Relaxed crystal structures

BaRu2Sb2 (P4/nmm), relaxed in r2SCAN+rVV10:
{"group": "P4/nmm", "origin": 2, "cell": {"a": 4.61, "c": 10.701}, "sites": [["Ba", "2c", 0.25, 0.25, 0.2469], ["Ru", "2a", 0.75, 0.25, 0], ["Ru", "2c", 0.25, 0.25, 0.623], ["Sb", "2b", 0.75, 0.25, 0.5], ["Sb", "2c", 0.25, 0.25, 0.8789]]}

BaRh2Sb2 (C2/c), relaxed in r2SCAN+rVV10:
{"group": "C2/c", "cell": {"a": 11.987, "b": 4.717, "c": 9.257, "beta": 109.93}, "sites": [["Ba", "4e", 0, 0.0083, 0.25], ["Rh", "8f", 0.2489, 0.4093, 0.3559], ["Sb", "8f", 0.1574, 0.4197, 0.06]]}

BaIr2Sb2 (C2/c), relaxed in r2SCAN+rVV10:
{"group": "C2/c", "cell": {"a": 12.071, "b": 4.699, "c": 9.242, "beta": 108.81}, "sites": [["Ba", "4e", 0, -0.0024, 0.25], ["Ir", "8f", 0.2471, 0.4019, 0.3554], ["Sb", "8f", 0.1558, 0.4104, 0.0591]]}

BaIrSb2 (Cmcm), relaxed in r2SCAN+rVV10:
{"group": "Cmcm", "cell": {"a": 4.841, "b": 18.503, "c": 4.83}, "sites": [["Ba", "4c", 0, 0.1071, 0.25], ["Ir", "4c", 0, 0.3112, 0.25], ["Sb", "4c", 0, 0.4516, 0.25], ["Sb", "4c", 0, 0.7503, 0.25]]}

BaRh5Sb3 (Cmcm), relaxed in r2SCAN+rVV10:
{"group": "Cmcm", "cell": {"a": 4.167, "b": 13.329, "c": 13.109}, "sites": [["Ba", "4c", 0, 0.8233, 0.25], ["Rh", "8f", 0, 0.5525, 0.1393], ["Rh", "8f", 0, 0.1919, 0.068], ["Rh", "4a", 0, 0, 0], ["Sb", "8f", 0, 0.3795, 0.0426], ["Sb", "4c", 0, 0.0953, 0.25]]}

BaHfSb2 (R-3m), relaxed in r2SCAN+rVV10:
{"group": "R-3m", "cell": {"a": 4.338, "c": 23.423}, "sites": [["Ba", "3a", 0, 0, 0], ["Hf", "3b", 0, 0, 0.5], ["Sb", "6c", 0, 0, 0.2333]]}

BaRh2Sb2 (Pnma), relaxed in r2SCAN+rVV10:
{"group": "Pnma", "cell": {"a": 9.238, "b": 11.225, "c": 4.724}, "sites": [["Ba", "4c", 0.3604, 0.25, 0.7518], ["Rh", "8d", 0.3571, -0.0004, 0.1621], ["Sb", "8d", 0.102, 0.0932, 0.1715]]}
